Relaxed surfaces of Mn8Sb5Sn3Ca4Na4 (Pmm2)

Miller indices refer to the conventional cell with roughly a = 8.9 Å, b = 4.5 Å, c = 14.9 Å. A slab's termination, or an adsorbate's site, needn't be the most stable one. Unless it was free, the lattice is the bulk crystal's, which may come from another functional.

A (001) slab (4 Ca, 8 Mn, 4 Na, 5 Sb and 3 Sn atoms), relaxed in r2SCAN with the first 8 atoms held:
24
Lattice="4.4635 0 0 0 8.9278 0 0 0 27.5003" pbc="T T F"
Sb 2.232 2.23 11.693
Sb 2.232 6.697 11.693
Na 0 0 12.515
Na 0 4.464 12.54
Ca 2.232 2.276 14.961
Ca 2.232 6.652 14.961
Sb 0 0 15.746
Sn 0 4.464 15.754
Na 2.232 2.233 7.547
Na 2.232 6.695 7.547
Sb 0 0 8.369
Sb 0 4.464 8.374
Mn 2.232 0 10.023
Mn 0 2.23 10.026
Mn 2.232 4.464 10.029
Mn 0 6.697 10.026
Mn 2.232 4.464 17.44
Mn 2.232 0 17.485
Mn 0 2.241 17.458
Mn 0 6.687 17.458
Sn 2.232 2.221 19.166
Sn 2.232 6.707 19.166
Ca 0 4.464 19.804
Ca 0 0 19.876

A (001) slab (4 Ca, 8 Mn, 4 Na, 5 Sb and 3 Sn atoms), relaxed in r2SCAN with the first 8 atoms held:
24
Lattice="4.4635 0 0 0 8.9278 0 0 0 27.4636" pbc="T T F"
Sn 2.232 2.223 11.683
Sn 2.232 6.705 11.683
Ca 0 0 12.539
Ca 0 4.464 12.494
Na 2.232 2.231 14.924
Na 2.232 6.696 14.924
Sb 0 0 15.805
Sb 0 4.464 15.794
Ca 2.232 2.265 7.669
Ca 2.232 6.663 7.669
Sb 0 0 8.266
Sn 0 4.464 8.265
Mn 2.232 0 10.041
Mn 0 2.252 10.02
Mn 2.232 4.464 10.002
Mn 0 6.676 10.02
Mn 2.232 0 17.464
Mn 0 2.235 17.46
Mn 2.232 4.464 17.456
Mn 0 6.693 17.46
Sb 2.232 2.234 19.116
Sb 2.232 6.694 19.116
Na 0 0 19.939
Na 0 4.464 19.941
